Relaxed point defects in Ga3SiN3C (Pm)

Each is one defect in a periodic cell, named by the atoms that it adds and removes. Nearby atoms may have rearranged, and its site needn't be the most stable one. Unless it was free, the lattice is the bulk crystal's, which may come from another functional.

N in place of one Ga atom (C8Ga23N25Si8, charge -4), loosely relaxed in r2SCAN:
64
Lattice="-5.1357 6.2956 5.5149 5.1357 6.2956 -5.5149 -5.1346 6.2956 -5.5498" pbc="T T T"
Si 0.243 11.724 -8.922
N -0.585 12.785 -7.682
Ga -2.572 9.333 -7.359
Ga 2.424 9.435 -7.398
Ga -2.676 12.568 -7.432
Ga -2.662 15.761 -7.35
N -0.71 8.938 -7.259
Ga 0.038 9.343 -5.563
C -3.206 9.362 -5.551
C 1.96 9.439 -5.56
Ga 0.027 12.539 -5.616
C -3.153 12.568 -5.581
C 2.065 6.272 -5.469
C -3.136 15.799 -5.496
C -3.282 6.262 -5.435
Ga 0.137 6.255 -5.314
Ga -5.073 15.721 -5.288
N -4.518 6.209 -4.984
Ga -2.621 10.974 -4.66
Ga 2.619 7.903 -4.625
N -0.619 10.937 -4.585
Ga -2.613 14.134 -4.633
Ga -2.545 7.915 -4.513
N -0.594 7.846 -4.37
N -5.778 11.098 -4.354
N -5.738 14.053 -4.387
N -5.819 8.249 -4.34
N -5.89 16.891 -4.094
Si -0.023 11.027 -2.924
N -3.33 4.856 -2.805
N -3.396 7.966 -2.753
Si -5.149 8.074 -2.831
Si -5.146 11.031 -2.758
N -3.388 11.03 -2.775
N -3.409 14.109 -2.78
N 1.79 4.621 -2.715
N 1.752 7.919 -2.748
Si -0.006 8.009 -2.733
Si -5.179 14.035 -2.721
Si 0.015 4.457 -2.431
N -0.663 12.501 -2.327
N -0.696 2.776 -2.148
N -0.592 9.584 -2.07
N -5.72 9.535 -1.895
N -5.763 12.458 -1.889
Ga -2.577 6.403 -1.795
N -0.699 6.799 -1.794
Ga -2.601 9.503 -1.813
Ga -7.899 12.57 -1.84
Ga -2.563 12.581 -1.81
Ga -0.008 3.268 -0.036
Ga 0.02 6.236 -0.032
C -3.201 6.274 -0.017
C -3.12 9.426 0.004
Ga -5.031 9.451 0.099
Ga -2.592 4.708 0.876
N -5.747 7.823 0.908
Ga -2.574 7.826 0.902
Ga -7.534 10.992 1.013
Ga -2.546 10.968 0.98
N -5.646 10.982 1.267
Si -5.18 7.691 2.575
N -3.4 4.706 2.729
N -3.425 7.797 2.71

N in place of one Ga atom (C8Ga23N25Si8, charge -6), loosely relaxed in r2SCAN:
64
Lattice="-5.1357 6.2956 5.5149 5.1357 6.2956 -5.5149 -5.1346 6.2956 -5.5498" pbc="T T T"
Si 0.038 11.061 -8.431
N -0.595 12.555 -7.615
N -0.553 9.485 -7.496
Ga -2.623 9.427 -7.374
Ga 2.529 9.399 -7.354
Ga -2.666 12.583 -7.379
Ga -2.585 15.718 -7.386
Ga 0.08 9.4 -5.555
C -3.133 15.821 -5.552
C 2.033 6.303 -5.512
C -3.134 9.382 -5.537
C 1.995 9.463 -5.535
Ga -5.102 9.654 -5.531
Ga -5.103 12.413 -5.496
C -3.147 12.594 -5.532
Ga -5.074 15.757 -5.516
C -3.333 6.298 -5.44
N -4.555 6.27 -4.977
Ga 2.634 7.889 -4.655
Ga -2.594 14.193 -4.654
Ga -2.517 7.866 -4.555
Ga -2.607 10.995 -4.621
N -0.59 10.963 -4.557
N -0.559 7.86 -4.485
N -5.717 14.132 -4.519
N -5.791 8.212 -4.448
N -5.874 16.945 -4.326
N -0.589 4.724 -4.136
N -5.768 11.105 -4.104
Si -5.13 7.812 -2.967
Si -0.002 11.035 -2.901
Si -5.168 14.246 -2.854
N -3.353 4.719 -2.757
N -3.37 7.878 -2.782
Si 0.012 7.934 -2.848
N 1.759 7.883 -2.766
N -3.369 11.028 -2.752
N -3.401 14.171 -2.804
N 1.755 4.701 -2.71
Si -0.024 4.652 -2.412
Si -5.172 11.041 -2.421
N -0.64 12.544 -2.34
N -0.658 2.868 -2.111
N -0.582 9.513 -2.077
N -0.635 6.569 -1.986
N -5.745 9.181 -1.967
N -5.853 12.915 -1.969
Ga -2.604 6.332 -1.836
Ga -2.665 9.461 -1.831
Ga -7.879 12.632 -1.839
Ga -2.562 12.586 -1.834
Ga -5.09 6.295 -0.05
C -3.158 6.274 -0.018
C -3.167 9.435 -0.01
Ga -5.101 9.599 -0.043
Ga -5.049 12.367 -0.043
Ga -2.525 4.719 0.932
N -5.735 7.883 0.916
Ga -2.575 7.865 0.873
Ga -2.57 11.001 0.914
Ga -7.613 11.025 0.999
Si -5.175 7.779 2.573
N -3.394 4.711 2.744
N -3.414 7.872 2.699

N in place of one Ga atom (C8Ga23N25Si8, charge +1, atomic moments summing to 0.7 μB), loosely relaxed in r2SCAN:
64
Lattice="-5.1357 6.2956 5.5149 5.1357 6.2956 -5.5149 -5.1346 6.2956 -5.5498" pbc="T T T"
Si 0.019 11.043 -8.319
Ga -2.602 9.444 -7.461
N -0.59 9.448 -7.53
N -0.597 12.569 -7.514
Ga 2.478 9.462 -7.358
Ga -2.631 12.596 -7.342
Ga -2.628 15.733 -7.344
C 2.029 6.288 -5.516
C -3.18 6.617 -5.503
C -3.18 9.123 -5.502
C 2.029 9.452 -5.516
C -3.129 12.503 -5.505
Ga -5.066 12.583 -5.484
Ga -5.064 15.75 -5.483
C -3.126 15.827 -5.507
Ga 0.1 6.338 -5.411
Ga 5.048 6.326 -5.427
N -2.892 7.87 -5.373
Ga 0.1 9.401 -5.412
Ga 2.514 7.87 -4.571
Ga -2.558 10.906 -4.587
Ga -2.598 14.165 -4.621
N -5.719 14.167 -4.455
N -5.763 7.87 -4.399
N -0.495 7.869 -4.43
N -5.72 11.01 -4.443
N -0.597 10.987 -4.411
N -5.722 17.321 -4.442
Si 0.003 4.741 -2.771
N -3.369 4.759 -2.784
Si -5.089 7.87 -2.769
Si 0.013 7.869 -2.813
Si -5.115 10.994 -2.805
N -3.367 10.982 -2.784
Si 0.004 10.999 -2.77
Si -5.113 14.167 -2.82
N -3.373 14.165 -2.763
N 1.757 4.71 -2.705
N -3.422 7.871 -2.655
N 1.783 7.869 -2.709
N -0.578 3.147 -1.993
N -0.574 6.294 -1.975
N -0.571 9.445 -1.974
N -5.73 9.467 -1.999
N -5.724 12.588 -2.016
N -0.575 12.593 -1.992
Ga -7.736 12.591 -1.946
Ga -2.655 6.347 -1.823
Ga -2.652 9.394 -1.825
Ga -2.656 12.574 -1.843
C -3.145 6.283 0.024
C -3.143 9.457 0.023
Ga -0.089 3.118 0.086
Ga -5.069 6.282 0.063
Ga -5.068 9.458 0.062
Ga -2.591 4.726 0.92
Ga -2.583 7.87 0.882
Ga -2.592 11.014 0.92
Ga -7.696 11.129 0.928
N -5.74 7.871 1.089
N -5.736 11.048 1.103
Si -5.129 7.87 2.715
N -3.377 4.734 2.811
N -3.372 7.869 2.778

N in place of one Ga atom (C8Ga23N25Si8, charge -3, atomic moments summing to 0.7 μB), loosely relaxed in r2SCAN:
64
Lattice="-5.1357 6.2956 5.5149 5.1357 6.2956 -5.5149 -5.1346 6.2956 -5.5498" pbc="T T T"
Si -0.009 10.848 -8.322
N -0.563 12.406 -7.629
N -0.591 9.351 -7.432
Ga -2.602 12.581 -7.402
Ga -2.687 9.417 -7.349
Ga 2.516 9.39 -7.34
C -3.112 12.58 -5.56
C -3.201 15.746 -5.551
Ga 0.113 6.282 -5.459
C 2.043 6.291 -5.503
C -3.176 9.405 -5.505
Ga 0.103 9.422 -5.477
C 2.011 9.433 -5.52
Ga -5.044 12.596 -5.458
Ga -5.115 15.768 -5.49
C -3.206 6.287 -5.423
Ga -5.101 9.391 -5.269
N -4.488 6.548 -5.012
Ga -2.45 7.886 -4.595
Ga 2.576 7.875 -4.559
Ga -2.613 11.007 -4.61
Ga -2.606 14.177 -4.643
N -0.613 10.967 -4.516
N -0.523 7.86 -4.411
N -5.743 11.116 -4.395
N -5.745 14.129 -4.442
N -5.844 17.015 -4.305
N -5.991 8.36 -3.949
Si -4.907 7.197 -3.441
Si -0.035 11.042 -2.857
N -3.382 4.648 -2.751
Si 0.013 4.705 -2.762
N -3.328 7.76 -2.824
Si 0.023 7.877 -2.756
N -3.41 11.04 -2.77
N -3.387 14.143 -2.782
Si -5.143 14.167 -2.799
N 1.747 4.7 -2.739
N 1.744 7.872 -2.701
Si -5.185 11.117 -2.715
N -0.65 12.588 -2.297
N -0.596 3.122 -2.04
N -0.579 6.286 -1.954
N -0.629 9.444 -2.035
N -5.76 12.72 -1.96
Ga -2.784 9.397 -1.87
Ga -7.701 9.489 -1.851
Ga -2.64 6.243 -1.816
Ga -7.897 12.582 -1.815
Ga -2.567 12.574 -1.827
N -5.861 9.987 -1.671
Ga -5.101 6.301 -0.019
C -3.174 6.282 -0.001
C -3.175 9.425 -0.018
Ga -5.099 9.523 0.004
Ga -2.586 4.718 0.922
Ga -2.601 7.864 0.898
Ga -7.705 10.964 0.944
Ga -2.544 10.983 0.895
N -5.747 7.922 0.991
N -5.735 11.06 1.146
N -3.428 4.72 2.739
Si -5.163 7.839 2.652
N -3.411 7.867 2.746

N in place of one Ga atom (C8Ga23N25Si8, charge -5, atomic moments summing to 0.7 μB), loosely relaxed in r2SCAN:
64
Lattice="-5.1357 6.2956 5.5149 5.1357 6.2956 -5.5149 -5.1346 6.2956 -5.5498" pbc="T T T"
Si 0.261 11.71 -8.973
N -0.582 12.779 -7.69
Ga 2.426 9.447 -7.403
Ga -2.675 12.57 -7.434
Ga -2.576 9.336 -7.35
Ga -2.676 15.767 -7.34
N -0.722 8.905 -7.229
Ga 0.038 9.344 -5.555
C 1.958 9.444 -5.566
Ga 0.028 12.547 -5.633
C -3.157 12.578 -5.585
C 2.06 6.271 -5.46
C -3.214 9.405 -5.546
C -3.159 15.774 -5.489
C -3.154 6.278 -5.418
Ga 0.126 6.255 -5.299
Ga -5.082 15.739 -5.242
N -4.454 6.111 -5.003
Ga -2.624 10.993 -4.669
Ga -2.562 7.918 -4.563
Ga 2.607 7.91 -4.622
N -0.616 10.951 -4.596
Ga -2.621 14.132 -4.636
N -0.586 7.859 -4.366
N -5.778 11.106 -4.356
N -5.741 14.045 -4.369
N -5.848 8.271 -4.329
N -5.935 16.854 -4.016
Si -0.024 11.037 -2.932
N -3.314 4.841 -2.813
N -3.403 7.968 -2.766
Si -5.154 8.063 -2.843
Si -5.145 11.028 -2.759
N -3.388 11.032 -2.776
N -3.41 14.109 -2.774
N 1.775 4.623 -2.71
N 1.745 7.926 -2.747
Si -0.013 8.029 -2.733
Si -5.18 14.025 -2.708
Si 0.002 4.449 -2.435
N -0.674 12.505 -2.335
N -0.692 2.765 -2.14
N -0.601 9.603 -2.089
N -5.724 9.537 -1.892
N -5.741 12.452 -1.892
Ga -2.579 6.4 -1.815
N -0.711 6.838 -1.779
Ga -2.603 9.494 -1.828
Ga -7.87 12.567 -1.809
Ga -2.57 12.581 -1.804
Ga -0.01 3.26 -0.021
Ga 0.017 6.248 -0.037
C -3.199 6.279 -0.028
C -3.115 9.424 -0.004
Ga -5.027 9.452 0.092
Ga -2.593 4.712 0.873
N -5.745 7.827 0.906
Ga -2.572 7.824 0.903
Ga -7.535 10.988 0.965
Ga -2.555 10.962 0.989
N -5.639 10.965 1.27
Si -5.176 7.688 2.574
N -3.402 4.715 2.728
N -3.424 7.79 2.713

N in place of one Si atom (C8Ga24N25Si7, charge -1), loosely relaxed in r2SCAN:
64
Lattice="-5.1357 6.2956 5.5149 5.1357 6.2956 -5.5149 -5.1346 6.2956 -5.5498" pbc="T T T"
Si 0.009 11.021 -8.335
N -0.578 9.442 -7.55
N -0.607 12.608 -7.538
Ga -2.626 9.435 -7.365
Ga 2.519 9.448 -7.388
Ga -2.737 12.585 -7.404
Ga -2.737 15.745 -7.405
C 2.025 9.47 -5.556
Ga -5.121 12.546 -5.557
C -3.175 12.601 -5.567
C -3.174 15.728 -5.567
Ga -5.12 15.784 -5.556
Ga -5.027 6.304 -5.476
C -3.075 6.323 -5.512
Ga -5.026 9.435 -5.477
C -3.074 9.416 -5.513
Ga 0.117 6.244 -5.442
Ga 0.117 9.496 -5.443
Ga 2.605 7.869 -4.699
Ga -2.589 11.033 -4.63
Ga -2.618 14.165 -4.636
Ga -2.48 7.87 -4.515
N -5.746 14.165 -4.486
N -5.702 7.87 -4.444
N -5.739 10.988 -4.432
N -0.61 11.032 -4.408
N -5.738 17.342 -4.431
N -0.397 7.87 -4.306
N 0.248 7.87 -3.067
N 1.622 7.87 -3.003
Si -5.124 14.166 -2.855
N -3.395 4.71 -2.795
N 1.748 4.696 -2.763
Si -5.088 7.87 -2.8
Si -5.128 11.014 -2.821
N -3.396 11.03 -2.795
N -3.38 14.164 -2.788
Si -0.027 4.645 -2.73
N -3.336 7.87 -2.731
Si -0.027 11.094 -2.73
N -0.555 3.043 -2.007
N -5.741 9.427 -2.023
N -5.714 12.594 -2.036
N -0.556 12.696 -2.008
Ga -2.617 12.586 -1.872
Ga -2.591 6.243 -1.803
Ga -2.589 9.497 -1.804
Ga -7.761 12.6 -1.849
N -0.728 5.815 -1.741
N -0.726 9.924 -1.741
C -3.199 6.299 0
C -3.198 9.442 -0.001
C -3.111 12.565 -0.04
Ga -5.106 6.308 0.051
Ga -5.104 9.431 0.051
Ga -2.586 4.745 0.916
Ga -2.599 7.87 0.891
Ga -7.724 11.001 0.885
Ga -2.585 10.994 0.916
N -5.766 7.87 1.076
N -5.745 11.003 1.107
Si -5.104 7.869 2.699
N -3.35 7.869 2.748
N -3.387 4.748 2.753

N in place of one Si atom (C8Ga24N25Si7, charge -3), loosely relaxed in r2SCAN:
64
Lattice="-5.1357 6.2956 5.5149 5.1357 6.2956 -5.5149 -5.1346 6.2956 -5.5498" pbc="T T T"
Si -0.012 10.998 -8.331
N -0.62 9.43 -7.703
N -0.595 12.595 -7.523
Ga -2.599 9.432 -7.37
Ga 2.456 9.44 -7.363
Ga -2.811 12.606 -7.427
Ga -2.73 15.715 -7.423
Ga -5.114 12.537 -5.567
C -3.169 12.576 -5.56
C -3.176 15.723 -5.569
Ga -5.044 6.29 -5.487
C -3.112 6.304 -5.524
Ga -5.04 9.434 -5.481
C -3.107 9.408 -5.53
C 2.051 9.447 -5.521
Ga 0.014 12.565 -5.47
Ga -5.122 15.789 -5.535
Ga 0.123 6.251 -5.39
Ga 0.216 9.404 -5.01
Ga 2.639 7.846 -4.675
Ga -2.517 7.853 -4.555
Ga -2.598 11.008 -4.635
Ga -2.634 14.152 -4.649
N -5.753 14.138 -4.52
N -0.534 7.758 -4.439
N -5.667 7.859 -4.444
N -5.741 10.978 -4.429
N -5.745 17.367 -4.428
N -0.631 11.043 -4.342
N 0.32 8.314 -3.156
N 1.8 7.873 -2.934
Si -5.152 14.175 -2.873
N -3.406 4.702 -2.792
N 1.728 4.673 -2.764
Si -5.085 7.853 -2.791
Si -5.137 11.016 -2.819
N -3.408 11.024 -2.792
N -3.4 14.154 -2.79
Si -0.039 4.631 -2.735
N -3.333 7.866 -2.73
Si -0.037 11.108 -2.681
N -5.729 12.585 -2.069
N -0.587 3.041 -2.019
N -5.727 9.428 -2.014
N -0.568 12.73 -2.005
Ga -2.63 12.576 -1.862
N -0.719 5.826 -1.757
Ga -2.591 6.235 -1.803
Ga -2.614 9.502 -1.778
Ga -7.763 12.597 -1.846
N -0.809 10.066 -1.614
C -3.212 6.279 0.002
C -3.223 9.425 0.022
C -3.104 12.56 -0.032
Ga -5.123 9.418 0.052
Ga -2.582 4.74 0.919
Ga -2.616 7.852 0.884
Ga -7.738 10.995 0.879
Ga -2.586 10.983 0.906
N -5.777 7.849 1.068
N -5.757 10.971 1.108
Si -5.114 7.879 2.692
N -3.363 7.864 2.748
N -3.4 4.755 2.772

N in place of one Si atom (C8Ga24N25Si7, charge -5), loosely relaxed in r2SCAN:
64
Lattice="-5.1357 6.2956 5.5149 5.1357 6.2956 -5.5149 -5.1346 6.2956 -5.5498" pbc="T T T"
Si -0.016 10.87 -7.991
N -0.642 9.115 -7.647
N -0.751 13.031 -7.476
Ga -2.594 9.381 -7.378
Ga 2.514 9.401 -7.392
Ga -2.739 12.677 -7.44
Ga -2.744 15.71 -7.429
Ga -0.023 12.43 -5.673
C 2.031 9.447 -5.569
C -3.189 12.569 -5.584
C -3.161 15.721 -5.56
C -3.102 6.307 -5.489
Ga -5.041 9.439 -5.52
C -3.11 9.411 -5.542
Ga 0.085 9.574 -5.542
Ga -5.11 15.809 -5.434
Ga -5.044 6.262 -5.33
Ga 0.146 6.31 -5.336
Ga 2.594 7.883 -4.666
Ga -2.598 14.127 -4.668
Ga -2.583 11.017 -4.647
N -5.748 14.091 -4.554
N -5.682 7.917 -4.465
Ga -2.476 7.885 -4.548
N -0.453 7.945 -4.51
N -5.742 10.974 -4.449
N -0.65 11.029 -4.308
N -5.735 17.327 -4.206
N 0.236 8.314 -3.155
N 1.724 7.91 -2.95
Si -5.141 14.024 -2.912
N -3.379 4.653 -2.791
Si -5.12 8.004 -2.789
Si -5.127 11.025 -2.831
N -3.39 11.025 -2.797
N -3.379 14.096 -2.809
Si -0.014 4.622 -2.738
N 1.747 4.676 -2.736
N -3.332 7.91 -2.74
Si -0.033 11.044 -2.691
N -5.727 12.526 -2.087
N -0.552 3.02 -2.036
N -5.708 9.553 -2.009
N -0.555 12.705 -2.002
N -0.74 5.796 -1.775
Ga -2.615 6.218 -1.818
Ga -2.594 9.511 -1.754
Ga -7.772 12.573 -1.83
Ga -2.582 12.554 -1.847
N -0.796 10.095 -1.512
Ga 0.018 6.228 -0.062
C -3.235 6.275 -0.013
C -3.209 9.437 0.05
C -3.076 12.55 -0.01
Ga -5.114 9.416 0.059
Ga -2.606 4.724 0.896
Ga -2.628 7.83 0.873
Ga -7.733 10.986 0.908
Ga -2.551 10.982 0.963
N -5.765 7.85 1.057
N -5.734 10.996 1.11
Si -5.116 7.832 2.665
N -3.366 7.827 2.741
N -3.396 4.745 2.77

N in place of one Si atom (C8Ga24N25Si7, charge -7), loosely relaxed in r2SCAN:
64
Lattice="-5.1357 6.2956 5.5149 5.1357 6.2956 -5.5149 -5.1346 6.2956 -5.5498" pbc="T T T"
Si -0.01 10.913 -8.35
N -0.652 9.389 -7.766
Ga -2.649 9.414 -7.359
Ga 2.534 9.417 -7.398
N -0.601 12.248 -7.391
Ga -2.744 12.58 -7.444
Ga -2.688 15.829 -7.418
C -3.168 12.56 -5.584
C -3.234 15.721 -5.586
C -3.119 6.3 -5.517
C -3.101 9.375 -5.489
C 2.122 9.421 -5.535
Ga 0.013 12.502 -5.491
Ga 0.153 6.22 -5.427
Ga -5.076 6.593 -5.364
Ga -5.06 9.13 -5.274
Ga 0.297 9.366 -4.975
Ga -2.631 14.157 -4.699
Ga 2.823 7.845 -4.643
Ga -2.62 10.993 -4.634
N -5.754 14.157 -4.605
Ga -2.45 7.816 -4.526
N -0.464 7.724 -4.438
N -5.721 11.011 -4.427
N -0.637 10.961 -4.391
N -5.731 17.415 -4.444
N -5.663 7.899 -3.785
N 0.414 8.302 -3.164
N 1.837 7.893 -2.951
Si -5.156 14.223 -2.951
Si -0.049 4.608 -2.83
N -3.393 4.659 -2.813
N 1.731 4.666 -2.783
N -3.447 11.058 -2.796
Si -5.205 11.193 -2.79
N -3.402 14.169 -2.841
N -3.153 7.781 -2.7
Si -0.08 11.148 -2.743
N -0.662 3.062 -2.311
Si -4.943 7.644 -2.271
N -0.654 12.719 -2.271
N -5.746 12.79 -2.135
Ga -2.594 12.595 -1.891
N -0.675 5.782 -1.773
Ga -2.521 6.166 -1.793
Ga -2.614 9.495 -1.802
N -6.012 10.159 -1.763
Ga -7.791 12.622 -1.85
N -0.826 10.089 -1.67
Ga -5.113 9.207 -0.313
C -3.197 6.249 0.005
Ga 0.035 6.193 -0.044
C -3.217 9.444 0.006
Ga -0.013 9.568 -0.032
C -3.06 12.594 -0.048
Ga -2.621 7.858 0.847
Ga -7.689 10.977 0.839
Ga -2.534 4.726 0.92
Ga -2.571 10.993 0.881
N -5.797 7.81 0.957
N -5.733 11.018 1.053
Si -5.174 7.89 2.571
N -3.458 4.8 2.737
N -3.41 7.874 2.712

N in place of one Si atom (C8Ga24N25Si7, charge -2, atomic moments summing to 0.8 μB), loosely relaxed in r2SCAN:
64
Lattice="-5.1357 6.2956 5.5149 5.1357 6.2956 -5.5149 -5.1346 6.2956 -5.5498" pbc="T T T"
Si 0.007 11.023 -8.329
N -0.58 9.442 -7.555
N -0.601 12.608 -7.534
Ga -2.629 9.436 -7.363
Ga 2.522 9.453 -7.386
Ga -2.763 12.606 -7.426
Ga -2.762 15.724 -7.427
C 2.042 9.468 -5.558
Ga -5.114 12.54 -5.552
C -3.168 12.598 -5.569
C -3.169 15.734 -5.57
Ga -5.114 15.791 -5.553
Ga -5.03 6.301 -5.478
C -3.083 6.321 -5.514
Ga -5.029 9.438 -5.478
C -3.083 9.416 -5.514
Ga 0.129 6.26 -5.42
Ga 0.13 9.478 -5.419
Ga 2.603 7.87 -4.704
Ga -2.59 11.031 -4.636
Ga -2.622 14.166 -4.648
Ga -2.48 7.867 -4.532
N -5.744 14.166 -4.486
N -5.695 7.869 -4.444
N -0.403 7.869 -4.369
N -5.738 10.989 -4.422
N -0.608 11.033 -4.401
N -5.739 17.342 -4.423
N 0.247 7.869 -3.077
N 1.683 7.87 -2.979
Si -5.126 14.165 -2.854
N -3.399 4.711 -2.795
N 1.741 4.687 -2.762
Si -5.083 7.87 -2.801
Si -5.129 11.013 -2.813
N -3.398 11.03 -2.795
N -3.382 14.166 -2.792
Si -0.029 4.641 -2.725
N -3.329 7.869 -2.731
Si -0.029 11.099 -2.726
N -0.555 3.034 -2.012
N -5.736 9.427 -2.02
N -5.717 12.594 -2.04
N -0.556 12.706 -2.013
Ga -2.615 12.583 -1.87
Ga -2.591 6.239 -1.795
Ga -2.591 9.5 -1.796
Ga -7.766 12.598 -1.849
N -0.742 5.777 -1.711
N -0.742 9.962 -1.712
C -3.203 6.298 0.007
C -3.202 9.442 0.007
C -3.094 12.567 -0.042
Ga -5.107 6.305 0.052
Ga -5.106 9.436 0.052
Ga -2.585 4.744 0.906
Ga -2.606 7.87 0.883
Ga -7.726 11.003 0.88
Ga -2.586 10.996 0.906
N -5.768 7.871 1.072
N -5.744 11.002 1.114
Si -5.103 7.87 2.692
N -3.352 7.869 2.747
N -3.395 4.756 2.753

N in place of one Si atom (C8Ga24N25Si7, charge -4, atomic moments summing to 0.7 μB), loosely relaxed in r2SCAN:
64
Lattice="-5.1357 6.2956 5.5149 5.1357 6.2956 -5.5149 -5.1346 6.2956 -5.5498" pbc="T T T"
Si -0.016 10.931 -7.991
N -0.638 9.116 -7.599
N -0.734 12.969 -7.512
Ga -2.599 9.391 -7.378
Ga 2.508 9.417 -7.396
Ga -2.73 12.651 -7.434
Ga -2.775 15.717 -7.415
C 2.027 9.449 -5.569
Ga 0.09 9.666 -5.62
Ga -0.015 12.47 -5.612
C -3.186 12.576 -5.584
C -3.09 6.311 -5.487
Ga -5.034 9.439 -5.523
C -3.094 9.414 -5.536
C -3.162 15.721 -5.548
Ga 0.15 6.265 -5.426
Ga -5.11 15.812 -5.423
Ga -5.041 6.266 -5.342
Ga 2.59 7.87 -4.705
Ga -2.603 14.13 -4.657
Ga -2.582 11.021 -4.639
N -5.698 7.92 -4.47
Ga -2.47 7.887 -4.538
N -5.744 14.097 -4.532
N -0.395 7.904 -4.44
N -5.741 10.983 -4.448
N -0.647 11.03 -4.282
N -5.737 17.317 -4.212
N 0.215 8.075 -3.176
N 1.633 7.894 -2.997
Si -5.136 14.031 -2.89
N -3.381 4.678 -2.786
Si -5.121 7.986 -2.803
Si -5.133 11.01 -2.827
N -3.398 11.018 -2.797
N -3.377 14.101 -2.809
Si -0.018 4.65 -2.742
N 1.748 4.687 -2.738
N -3.338 7.909 -2.738
Si -0.045 11.109 -2.658
N -0.552 3.045 -2.037
N -5.738 9.524 -2.02
N -5.718 12.519 -2.049
N -0.553 12.73 -1.978
Ga -2.585 12.554 -1.859
N -0.728 5.839 -1.783
Ga -2.614 6.23 -1.812
Ga -2.584 9.51 -1.762
Ga -7.777 12.582 -1.829
N -0.765 10.064 -1.544
Ga 0.016 6.233 -0.051
C -3.221 6.281 -0.004
C -3.207 9.434 0.037
C -3.066 12.538 -0.027
Ga -5.113 9.414 0.051
Ga -2.607 4.726 0.901
Ga -2.619 7.837 0.877
Ga -7.729 10.992 0.912
Ga -2.551 10.976 0.953
N -5.762 7.837 1.058
N -5.732 10.998 1.099
N -3.366 7.837 2.741
Si -5.112 7.854 2.674
N -3.407 4.749 2.771

C in place of one Ga atom (C9Ga23N24Si8, charge +1), loosely relaxed in r2SCAN:
64
Lattice="-5.1357 6.2956 5.5149 5.1357 6.2956 -5.5149 -5.1346 6.2956 -5.5498" pbc="T T T"
Si 0.016 11.021 -8.344
N -0.552 12.621 -7.575
N -0.595 9.449 -7.548
Ga -2.662 12.599 -7.395
Ga -2.661 15.732 -7.395
Ga -2.633 9.383 -7.285
Ga 2.463 9.441 -7.314
Ga -5.023 6.34 -5.457
Ga -0.021 6.301 -5.452
C 1.913 6.296 -5.483
Ga -5.024 9.401 -5.457
Ga -0.022 9.439 -5.452
C 1.912 9.443 -5.483
C -3.122 12.53 -5.544
Ga -5.061 12.582 -5.492
Ga -5.059 15.749 -5.491
C -3.12 15.802 -5.544
C -3.02 6.582 -5.333
C -3.021 9.16 -5.335
C -2.626 7.871 -4.613
Ga 2.504 7.87 -4.609
Ga -2.576 10.944 -4.59
Ga -2.594 14.165 -4.628
N -5.776 7.87 -4.485
N -5.718 10.994 -4.478
N -5.717 14.166 -4.465
N -5.717 17.338 -4.478
N -0.942 7.869 -4.447
N -0.593 11.042 -4.408
N -3.246 7.87 -3.091
Si -5.095 7.87 -2.899
N -3.378 4.708 -2.77
Si 0.023 4.702 -2.777
Si -0.091 7.87 -2.808
N 1.668 7.87 -2.783
Si -5.119 11.014 -2.83
N -3.378 11.032 -2.77
Si 0.024 11.037 -2.779
Si -5.116 14.166 -2.824
N -3.37 14.164 -2.768
N 1.775 4.659 -2.701
N -5.687 9.415 -2.057
N -0.59 6.285 -2.013
N -0.588 9.455 -2.011
N -5.73 12.586 -2.035
N -0.567 3.144 -1.948
Ga -2.637 6.298 -1.894
Ga -2.635 9.442 -1.895
N -0.564 12.596 -1.948
Ga -2.671 12.594 -1.798
Ga -7.768 12.653 -1.769
C -3.138 6.314 -0.054
C -3.136 9.425 -0.055
Ga -5.064 6.308 0.057
Ga -5.063 9.431 0.057
Ga -2.606 4.735 0.9
Ga -2.583 7.87 0.904
Ga -2.604 11.003 0.9
Ga -7.711 11.093 0.925
N -5.736 7.87 1.106
N -5.729 10.994 1.107
Si -5.119 7.87 2.737
N -3.36 4.786 2.816
N -3.374 7.869 2.769

Ga in place of one N atom (C8Ga25N23Si8, charge +2), loosely relaxed in r2SCAN:
64
Lattice="-5.1357 6.2956 5.5149 5.1357 6.2956 -5.5149 -5.1346 6.2956 -5.5498" pbc="T T T"
Si -0.037 10.982 -8.335
N -0.734 12.461 -7.554
N -0.589 9.411 -7.534
Ga 2.482 9.372 -7.366
Ga -2.721 12.524 -7.411
Ga -2.72 15.806 -7.412
Ga -2.631 9.393 -7.314
C -3.12 12.593 -5.571
C -3.12 15.739 -5.571
C -3.156 6.33 -5.462
Ga 0.062 6.293 -5.475
C -3.156 9.41 -5.464
Ga 0.063 9.447 -5.475
C 1.991 9.465 -5.533
Ga -5.018 12.592 -5.463
Ga -0.039 12.558 -5.537
Ga -5.017 15.739 -5.463
Ga -5.084 6.307 -5.437
Ga -5.084 9.433 -5.44
Ga -2.568 14.166 -4.668
Ga 2.505 7.869 -4.62
Ga -2.602 11.033 -4.65
Ga -2.548 7.871 -4.482
N -5.755 11.057 -4.476
N -5.746 14.166 -4.47
N -5.752 17.274 -4.474
N -5.781 7.871 -4.414
N -0.561 7.871 -4.439
N -0.602 11.019 -4.445
N -3.402 4.641 -2.813
Si 0.068 4.641 -2.84
N 1.796 4.612 -2.812
Si 0.039 7.87 -2.816
N 1.768 7.869 -2.764
Si -5.174 11.054 -2.822
N -3.403 11.098 -2.812
Si 0.066 11.099 -2.84
Si -5.133 14.164 -2.822
N -3.383 14.164 -2.825
Si -5.403 7.87 -2.724
N -0.577 3.124 -2.02
N -0.453 6.207 -2.008
N -0.452 9.532 -2.007
N -5.869 9.574 -2.041
N -5.727 12.623 -2.019
N -0.579 12.616 -2.022
Ga -2.353 5.898 -1.871
Ga -2.351 9.841 -1.873
Ga -2.655 12.66 -1.851
Ga -7.769 12.642 -1.798
Ga -3.474 7.867 -1.64
C -3.198 6.365 -0.171
C -3.196 9.373 -0.172
Ga -5.174 9.475 -0.023
C -3.146 12.569 -0.017
Ga -2.585 4.756 0.867
Ga -2.568 7.869 0.949
Ga -7.736 11.003 0.865
Ga -2.583 10.982 0.865
N -5.705 7.869 1.04
N -5.736 11.015 1.069
N -3.341 4.832 2.704
Si -5.118 7.869 2.688
N -3.365 7.87 2.737
